Relaxed structures from a DFT study of MoH2Cp2 adsorbed on Si-terminated tetragonal MoSi2(112)

They can include metastable forms and reference structures, such as a clean host or a free molecule. Learned potentials proposed many of the starting structures, and made any amorphous part.

A slab (C10H12Mo33Si80), relaxed in rev-vdW-DF2 with the first 64 atoms held:
135
Lattice="12.8556 0 0 -0.0108 12.8556 0 0 0 27.5" pbc="T T F"
Si 0.033 0.033 6
Si 6.461 0.033 6
Si 3.244 3.247 6
Si 9.672 3.247 6
Si 0.028 6.461 6
Si 6.456 6.461 6
Si 3.239 9.675 6
Si 9.667 9.675 6
Si 4.03 0.817 6.673
Si 10.458 0.817 6.673
Si 0.814 4.031 6.673
Si 7.242 4.031 6.673
Si 4.025 7.245 6.673
Si 10.453 7.245 6.673
Si 0.808 10.459 6.673
Si 7.236 10.459 6.673
Mo 1.63 1.631 7.321
Mo 8.058 1.631 7.321
Mo 4.841 4.845 7.321
Mo 11.269 4.845 7.321
Mo 1.624 8.059 7.321
Mo 8.052 8.059 7.321
Mo 4.836 11.273 7.321
Mo 11.263 11.273 7.321
Si 5.657 2.445 7.968
Si 12.085 2.445 7.968
Si 2.44 5.659 7.968
Si 8.868 5.659 7.968
Si 5.652 8.873 7.968
Si 12.079 8.873 7.968
Si 2.435 12.087 7.968
Si 8.863 12.087 7.968
Si 0.015 0.015 8.641
Si 6.443 0.015 8.641
Si 3.226 3.229 8.641
Si 9.654 3.229 8.641
Si 0.01 6.443 8.641
Si 6.438 6.443 8.641
Si 3.221 9.657 8.641
Si 9.649 9.657 8.641
Mo 4.042 0.829 9.289
Mo 10.47 0.829 9.289
Mo 0.826 4.043 9.289
Mo 7.253 4.043 9.289
Mo 4.037 7.257 9.289
Mo 10.465 7.257 9.289
Mo 0.82 10.471 9.289
Mo 7.248 10.471 9.289
Si 1.642 1.643 9.937
Si 8.069 1.643 9.937
Si 4.853 4.857 9.937
Si 11.281 4.857 9.937
Si 1.636 8.071 9.937
Si 8.064 8.071 9.937
Si 4.847 11.285 9.937
Si 11.275 11.285 9.937
Si 5.639 2.427 10.609
Si 12.066 2.427 10.609
Si 2.422 5.641 10.609
Si 8.85 5.641 10.609
Si 5.633 8.855 10.609
Si 12.061 8.855 10.609
Si 2.417 12.069 10.609
Si 8.845 12.069 10.609
Mo 0.025 0.019 11.254
Mo 6.453 0.022 11.255
Mo 3.231 3.241 11.25
Mo 9.66 3.231 11.259
Mo 6.446 6.449 11.254
Mo 0.015 6.453 11.258
Mo 3.23 9.662 11.256
Mo 9.656 9.668 11.258
Si 4.029 0.81 11.852
Si 10.453 0.817 11.857
Si 0.814 4.024 11.856
Si 7.224 4.039 11.867
Si 4.019 7.242 11.853
Si 10.453 7.236 11.853
Si 0.801 10.459 11.851
Si 7.237 10.452 11.855
Si 1.631 1.639 12.732
Si 8.05 1.607 12.703
Si 4.856 4.832 12.746
Si 11.273 4.86 12.736
Si 1.635 8.048 12.728
Si 8.051 8.07 12.733
Si 4.838 11.283 12.733
Si 11.276 11.262 12.726
Mo 5.622 2.405 13.173
Mo 12.045 2.398 13.174
Mo 2.398 5.618 13.173
Mo 8.833 5.622 13.164
Mo 5.613 8.831 13.169
Mo 12.034 8.83 13.177
Mo 2.398 12.043 13.173
Mo 8.818 12.049 13.175
Si 3.206 3.248 13.836
Si 9.699 3.202 13.803
Si 6.483 6.411 13.842
Si 3.264 9.63 13.85
Si 0.057 12.839 13.846
Si 6.429 0.042 13.855
Si 12.849 6.469 13.858
Si 9.627 9.687 13.854
Si 10.586 0.565 14.339
Si 3.9 0.846 14.329
Si 0.659 4.07 14.349
Si 4.103 7.06 14.335
Si 10.268 7.299 14.333
Si 0.904 10.237 14.331
Si 7.072 10.503 14.344
Si 7.436 3.708 14.485
H 4.957 4.423 15.705
H 7.533 4.851 16.006
H 10.053 4.664 16.067
H 7.417 2.331 16.506
H 9.871 2.043 16.707
C 5.227 4.189 16.734
H 5.027 1.964 16.782
C 9.695 4.253 17.011
C 5.254 2.888 17.308
C 9.593 2.877 17.348
Mo 7.424 3.788 17.378
H 5.638 6.221 17.596
C 5.611 5.144 17.729
C 9.222 5.032 18.106
H 9.199 6.118 18.145
C 9.045 2.781 18.66
C 5.66 3.015 18.662
C 5.872 4.409 18.927
C 8.827 4.117 19.134
H 8.856 1.86 19.203
H 5.789 2.197 19.366
H 6.156 4.837 19.883
H 8.458 4.385 20.119

A slab (C10H12Mo33Si80), relaxed in rev-vdW-DF2 with the first 64 atoms held:
135
Lattice="12.8556 0 0 -0.0108 12.8556 0 0 0 27.5" pbc="T T F"
Si 0.033 0.033 6
Si 6.461 0.033 6
Si 3.244 3.247 6
Si 9.672 3.247 6
Si 0.028 6.461 6
Si 6.456 6.461 6
Si 3.239 9.675 6
Si 9.667 9.675 6
Si 4.03 0.817 6.673
Si 10.458 0.817 6.673
Si 0.814 4.031 6.673
Si 7.242 4.031 6.673
Si 4.025 7.245 6.673
Si 10.453 7.245 6.673
Si 0.808 10.459 6.673
Si 7.236 10.459 6.673
Mo 1.63 1.631 7.321
Mo 8.058 1.631 7.321
Mo 4.841 4.845 7.321
Mo 11.269 4.845 7.321
Mo 1.624 8.059 7.321
Mo 8.052 8.059 7.321
Mo 4.836 11.273 7.321
Mo 11.263 11.273 7.321
Si 5.657 2.445 7.968
Si 12.085 2.445 7.968
Si 2.44 5.659 7.968
Si 8.868 5.659 7.968
Si 5.652 8.873 7.968
Si 12.079 8.873 7.968
Si 2.435 12.087 7.968
Si 8.863 12.087 7.968
Si 0.015 0.015 8.641
Si 6.443 0.015 8.641
Si 3.226 3.229 8.641
Si 9.654 3.229 8.641
Si 0.01 6.443 8.641
Si 6.438 6.443 8.641
Si 3.221 9.657 8.641
Si 9.649 9.657 8.641
Mo 4.042 0.829 9.289
Mo 10.47 0.829 9.289
Mo 0.826 4.043 9.289
Mo 7.253 4.043 9.289
Mo 4.037 7.257 9.289
Mo 10.465 7.257 9.289
Mo 0.82 10.471 9.289
Mo 7.248 10.471 9.289
Si 1.642 1.643 9.937
Si 8.069 1.643 9.937
Si 4.853 4.857 9.937
Si 11.281 4.857 9.937
Si 1.636 8.071 9.937
Si 8.064 8.071 9.937
Si 4.847 11.285 9.937
Si 11.275 11.285 9.937
Si 5.639 2.427 10.609
Si 12.066 2.427 10.609
Si 2.422 5.641 10.609
Si 8.85 5.641 10.609
Si 5.633 8.855 10.609
Si 12.061 8.855 10.609
Si 2.417 12.069 10.609
Si 8.845 12.069 10.609
Mo 0.022 0.026 11.258
Mo 6.452 0.02 11.257
Mo 3.236 3.233 11.254
Mo 9.664 3.236 11.256
Mo 0.016 6.445 11.258
Mo 6.443 6.455 11.251
Mo 3.227 9.667 11.258
Mo 9.658 9.663 11.254
Si 4.023 0.818 11.851
Si 10.459 0.81 11.855
Si 0.81 4.03 11.858
Si 7.241 4.023 11.851
Si 4.025 7.238 11.856
Si 10.435 7.253 11.868
Si 0.809 10.45 11.852
Si 7.23 10.456 11.854
Si 1.642 1.622 12.728
Si 8.059 1.641 12.733
Si 11.261 4.82 12.7
Si 4.841 4.853 12.731
Si 8.068 8.046 12.747
Si 1.628 8.074 12.736
Si 4.846 11.262 12.729
Si 11.262 11.285 12.73
Mo 5.619 2.402 13.173
Mo 12.04 2.408 13.175
Mo 2.401 5.612 13.174
Mo 8.834 5.62 13.175
Mo 5.609 8.832 13.174
Mo 12.044 8.836 13.161
Mo 2.39 12.044 13.177
Mo 8.824 12.044 13.169
Si 3.275 3.197 13.847
Si 0.054 6.412 13.801
Si 6.415 6.465 13.836
Si 9.696 9.626 13.843
Si 12.848 0.049 13.854
Si 9.639 3.259 13.856
Si 3.203 9.685 13.858
Si 6.476 12.843 13.851
Si 4.125 0.597 14.331
Si 10.286 0.869 14.344
Si 0.932 3.792 14.346
Si 7.097 4.071 14.326
Si 3.864 7.291 14.349
Si 7.319 10.268 14.337
Si 0.614 10.523 14.329
Si 10.651 6.925 14.486
H 8.154 7.57 15.745
H 0.397 7.897 15.972
H 10.685 8.085 15.992
H 10.787 5.573 16.532
H 8.407 5.084 16.729
C 8.447 7.318 16.764
H 0.361 5.354 16.888
C 0.058 7.569 16.954
C 8.573 6.002 17.288
C 0.039 6.234 17.441
Mo 10.679 7.04 17.382
H 8.734 9.339 17.692
C 8.778 8.258 17.788
H 12.333 9.521 17.888
C 12.403 8.44 17.964
C 8.984 6.105 18.643
C 12.359 6.254 18.757
C 9.103 7.5 18.957
C 12.067 7.62 19.087
H 9.169 5.273 19.318
H 12.214 5.389 19.399
H 9.36 7.912 19.929
H 11.689 7.973 20.042

A slab (C10H12Mo33Si80), relaxed in rev-vdW-DF2 with the first 64 atoms held:
135
Lattice="12.8556 0 0 -0.0108 12.8556 0 0 0 27.5" pbc="T T F"
Si 0.033 0.033 6
Si 6.461 0.033 6
Si 3.244 3.247 6
Si 9.672 3.247 6
Si 0.028 6.461 6
Si 6.456 6.461 6
Si 3.239 9.675 6
Si 9.667 9.675 6
Si 4.03 0.817 6.673
Si 10.458 0.817 6.673
Si 0.814 4.031 6.673
Si 7.242 4.031 6.673
Si 4.025 7.245 6.673
Si 10.453 7.245 6.673
Si 0.808 10.459 6.673
Si 7.236 10.459 6.673
Mo 1.63 1.631 7.321
Mo 8.058 1.631 7.321
Mo 4.841 4.845 7.321
Mo 11.269 4.845 7.321
Mo 1.624 8.059 7.321
Mo 8.052 8.059 7.321
Mo 4.836 11.273 7.321
Mo 11.263 11.273 7.321
Si 5.657 2.445 7.968
Si 12.085 2.445 7.968
Si 2.44 5.659 7.968
Si 8.868 5.659 7.968
Si 5.652 8.873 7.968
Si 12.079 8.873 7.968
Si 2.435 12.087 7.968
Si 8.863 12.087 7.968
Si 0.015 0.015 8.641
Si 6.443 0.015 8.641
Si 3.226 3.229 8.641
Si 9.654 3.229 8.641
Si 0.01 6.443 8.641
Si 6.438 6.443 8.641
Si 3.221 9.657 8.641
Si 9.649 9.657 8.641
Mo 4.042 0.829 9.289
Mo 10.47 0.829 9.289
Mo 0.826 4.043 9.289
Mo 7.253 4.043 9.289
Mo 4.037 7.257 9.289
Mo 10.465 7.257 9.289
Mo 0.82 10.471 9.289
Mo 7.248 10.471 9.289
Si 1.642 1.643 9.937
Si 8.069 1.643 9.937
Si 4.853 4.857 9.937
Si 11.281 4.857 9.937
Si 1.636 8.071 9.937
Si 8.064 8.071 9.937
Si 4.847 11.285 9.937
Si 11.275 11.285 9.937
Si 5.639 2.427 10.609
Si 12.066 2.427 10.609
Si 2.422 5.641 10.609
Si 8.85 5.641 10.609
Si 5.633 8.855 10.609
Si 12.061 8.855 10.609
Si 2.417 12.069 10.609
Si 8.845 12.069 10.609
Mo 6.448 0.024 11.24
Mo 6.441 6.445 11.244
Mo 0.026 0.022 11.258
Mo 3.232 3.237 11.255
Mo 9.665 3.23 11.253
Mo 0.012 6.452 11.262
Mo 3.223 9.665 11.255
Mo 9.653 9.663 11.261
Si 4.035 0.802 11.846
Si 10.445 0.818 11.849
Si 0.814 4.022 11.842
Si 7.235 4.024 11.848
Si 4.022 7.251 11.847
Si 0.802 10.462 11.847
Si 10.443 7.242 11.858
Si 7.235 10.453 11.91
Si 1.627 1.645 12.736
Si 8.067 1.63 12.744
Si 4.843 4.839 12.716
Si 11.247 4.866 12.749
Si 1.631 8.057 12.724
Si 11.271 11.269 12.728
Si 8.043 8.071 12.765
Si 4.837 11.26 12.752
Mo 5.617 2.402 13.177
Mo 12.044 2.405 13.174
Mo 2.396 5.623 13.173
Mo 8.828 5.627 13.152
Mo 5.618 8.841 13.165
Mo 12.043 8.843 13.164
Mo 2.398 12.044 13.177
Mo 8.83 12.051 13.16
Si 6.412 0.016 13.783
Si 6.463 6.435 13.828
Si 0.055 0.003 13.854
Si 9.684 3.227 13.855
Si 3.202 3.273 13.852
Si 12.821 6.506 13.858
Si 3.256 9.645 13.858
Si 9.623 9.694 13.855
Si 10.522 0.625 14.319
Si 3.836 0.904 14.321
Si 7.27 3.935 14.319
Si 0.606 4.126 14.304
Si 4.064 7.119 14.305
Si 0.849 10.287 14.32
Si 10.257 7.347 14.463
Si 6.989 10.626 14.664
H 7.482 8.045 15.747
H 7.926 0.396 15.807
H 10.342 7.313 15.974
H 4.963 8.568 16.567
C 7.192 8.409 16.73
C 7.733 0.007 16.803
H 5.394 11.01 16.755
H 5.603 0.58 17.164
C 5.859 8.675 17.17
Mo 6.969 10.687 17.305
H 9.722 12.003 17.325
C 6.518 0.121 17.53
C 8.689 12.195 17.605
H 9.161 8.595 17.757
C 8.079 8.693 17.795
C 5.908 9.11 18.533
C 6.697 12.383 18.81
C 7.289 9.111 18.914
C 8.056 11.915 18.861
H 5.055 9.326 19.168
H 5.963 12.335 19.609
H 8.535 11.458 19.721
H 7.67 9.359 19.9

A slab (C10H12Mo33Si80), relaxed in rev-vdW-DF2 with the first 64 atoms held:
135
Lattice="12.8556 0 0 -0.0108 12.8556 0 0 0 27.5" pbc="T T F"
Si 0.033 0.033 6
Si 6.461 0.033 6
Si 3.244 3.247 6
Si 9.672 3.247 6
Si 0.028 6.461 6
Si 6.456 6.461 6
Si 3.239 9.675 6
Si 9.667 9.675 6
Si 4.03 0.817 6.673
Si 10.458 0.817 6.673
Si 0.814 4.031 6.673
Si 7.242 4.031 6.673
Si 4.025 7.245 6.673
Si 10.453 7.245 6.673
Si 0.808 10.459 6.673
Si 7.236 10.459 6.673
Mo 1.63 1.631 7.321
Mo 8.058 1.631 7.321
Mo 4.841 4.845 7.321
Mo 11.269 4.845 7.321
Mo 1.624 8.059 7.321
Mo 8.052 8.059 7.321
Mo 4.836 11.273 7.321
Mo 11.263 11.273 7.321
Si 5.657 2.445 7.968
Si 12.085 2.445 7.968
Si 2.44 5.659 7.968
Si 8.868 5.659 7.968
Si 5.652 8.873 7.968
Si 12.079 8.873 7.968
Si 2.435 12.087 7.968
Si 8.863 12.087 7.968
Si 0.015 0.015 8.641
Si 6.443 0.015 8.641
Si 3.226 3.229 8.641
Si 9.654 3.229 8.641
Si 0.01 6.443 8.641
Si 6.438 6.443 8.641
Si 3.221 9.657 8.641
Si 9.649 9.657 8.641
Mo 4.042 0.829 9.289
Mo 10.47 0.829 9.289
Mo 0.826 4.043 9.289
Mo 7.253 4.043 9.289
Mo 4.037 7.257 9.289
Mo 10.465 7.257 9.289
Mo 0.82 10.471 9.289
Mo 7.248 10.471 9.289
Si 1.642 1.643 9.937
Si 8.069 1.643 9.937
Si 4.853 4.857 9.937
Si 11.281 4.857 9.937
Si 1.636 8.071 9.937
Si 8.064 8.071 9.937
Si 4.847 11.285 9.937
Si 11.275 11.285 9.937
Si 5.639 2.427 10.609
Si 12.066 2.427 10.609
Si 2.422 5.641 10.609
Si 8.85 5.641 10.609
Si 5.633 8.855 10.609
Si 12.061 8.855 10.609
Si 2.417 12.069 10.609
Si 8.845 12.069 10.609
Mo 0.024 0.02 11.257
Mo 6.452 0.024 11.259
Mo 3.237 3.234 11.254
Mo 9.662 3.236 11.255
Mo 6.445 6.448 11.258
Mo 0.016 6.453 11.252
Mo 3.23 9.665 11.255
Mo 9.657 9.665 11.26
Si 10.451 0.818 11.85
Si 0.811 4.026 11.848
Si 7.227 10.461 11.838
Si 4.024 0.816 11.855
Si 7.235 4.029 11.856
Si 4.016 7.241 11.857
Si 10.448 7.244 11.856
Si 0.803 10.458 11.856
Si 1.64 1.627 12.737
Si 8.069 1.625 12.735
Si 4.837 4.834 12.736
Si 11.274 4.839 12.726
Si 1.642 8.048 12.743
Si 8.065 8.053 12.729
Si 4.847 11.273 12.734
Si 11.277 11.263 12.73
Mo 5.615 2.406 13.174
Mo 12.044 2.404 13.171
Mo 2.407 5.622 13.173
Mo 8.825 5.617 13.175
Mo 5.608 8.831 13.169
Mo 12.039 8.829 13.177
Mo 2.394 12.043 13.174
Mo 8.82 12.045 13.172
Si 3.248 3.208 13.842
Si 0.033 6.422 13.828
Si 6.466 6.415 13.82
Si 3.267 9.629 13.84
Si 6.469 0.001 13.856
Si 9.694 3.2 13.851
Si 9.685 9.636 13.858
Si 0.047 12.842 13.853
Si 10.549 0.604 14.329
Si 4.069 0.664 14.345
Si 7.334 3.822 14.344
Si 0.833 3.901 14.321
Si 10.496 7.082 14.349
Si 0.903 10.248 14.347
Si 7.293 10.29 14.291
Si 4.142 7.033 14.481
H 6.78 7.887 16.116
H 4.786 6.287 16.186
H 1.355 6.86 16.172
H 2.917 4.684 16.336
H 3.34 8.327 16.311
H 5.135 9.976 16.411
C 6.228 8.126 17.023
C 2.733 5.388 17.144
C 1.915 6.549 17.052
C 5.357 9.239 17.18
Mo 4.085 7.286 17.432
C 6.238 7.372 18.233
C 1.974 7.242 18.299
C 3.316 5.346 18.438
H 6.833 6.485 18.424
H 1.43 8.148 18.547
C 4.811 9.193 18.492
H 3.993 4.58 18.804
H 4.112 9.909 18.915
C 5.363 8.042 19.149
C 2.839 6.489 19.159
H 3.066 6.728 20.194
H 5.179 7.749 20.178
